Relaxed crystal structures

Mn5Si3 (P63/mcm), relaxed in PBE:
{"group": "P6_3/mcm", "cell": {"a": 6.778, "c": 4.641}, "sites": [["Mn", "4d", "1/3", "2/3", 0], ["Mn", "6g", 0.2341, 0, 0.25], ["Si", "6g", 0.6027, 0, 0.25]]}

Mn2Ni3Ge3 (P63/mcm), relaxed in r2SCAN:
{"group": "P6_3/mcm", "cell": {"a": 6.987, "c": 5.275}, "sites": [["Mn", "4d", "1/3", "2/3", 0], ["Ni", "6g", 0.3576, 0, 0.25], ["Ge", "6g", 0.7003, 0, 0.25]]}

Mn2Ni3Ge3 (P63/mcm), no spin, relaxed in r2SCAN:
{"group": "P6_3/mcm", "cell": {"a": 6.914, "c": 4.79}, "sites": [["Mn", "4d", "1/3", "2/3", 0], ["Ni", "6g", 0.2808, 0, 0.25], ["Ge", "6g", 0.6263, 0, 0.25]]}

Mn2Ni3Ga3 (P63/mcm), relaxed in r2SCAN:
{"group": "P6_3/mcm", "cell": {"a": 7.109, "c": 4.881}, "sites": [["Mn", "4d", "1/3", "2/3", 0], ["Ni", "6g", 0.3724, 0, 0.25], ["Ga", "6g", 0.7198, 0, 0.25]]}

Mn2Ni3As3 (P63/mcm), relaxed in r2SCAN:
{"group": "P6_3/mcm", "cell": {"a": 6.96, "c": 5.553}, "sites": [["Mn", "4d", "1/3", "2/3", 0], ["Ni", "6g", 0.3555, 0, 0.25], ["As", "6g", 0.6896, 0, 0.25]]}

Mn2Cu3Ge3 (P63/mcm), relaxed in r2SCAN:
{"group": "P6_3/mcm", "cell": {"a": 7.164, "c": 5.471}, "sites": [["Mn", "4d", "1/3", "2/3", 0], ["Cu", "6g", 0.3369, 0, 0.25], ["Ge", "6g", 0.6744, 0, 0.25]]}

Mn2Be3Ge3 (P63/mcm), relaxed in r2SCAN:
{"group": "P6_3/mcm", "cell": {"a": 6.74, "c": 5.426}, "sites": [["Mn", "4d", "1/3", "2/3", 0], ["Be", "6g", 0.3445, 0, 0.25], ["Ge", "6g", 0.6854, 0, 0.25]]}

Mg2Mn3Ge3 (P63/mcm), relaxed in r2SCAN:
{"group": "P6_3/mcm", "cell": {"a": 7.624, "c": 5.655}, "sites": [["Mg", "4d", "1/3", "2/3", 0], ["Mn", "6g", 0.2903, 0, 0.25], ["Ge", "6g", 0.6365, 0, 0.25]]}

Mn2Ni3Si3 (P63/mcm), relaxed in r2SCAN:
{"group": "P6_3/mcm", "cell": {"a": 6.819, "c": 5.131}, "sites": [["Mn", "4d", "1/3", "2/3", 0], ["Ni", "6g", 0.3496, 0, 0.25], ["Si", "6g", 0.6931, 0, 0.25]]}

Mn2Ni3Ge3 (P63/mcm), relaxed in PBEsol:
{"group": "P6_3/mcm", "cell": {"a": 6.937, "c": 5.039}, "sites": [["Mn", "4d", "1/3", "2/3", 0], ["Ni", "6g", 0.3619, 0, 0.25], ["Ge", "6g", 0.7036, 0, 0.25]]}
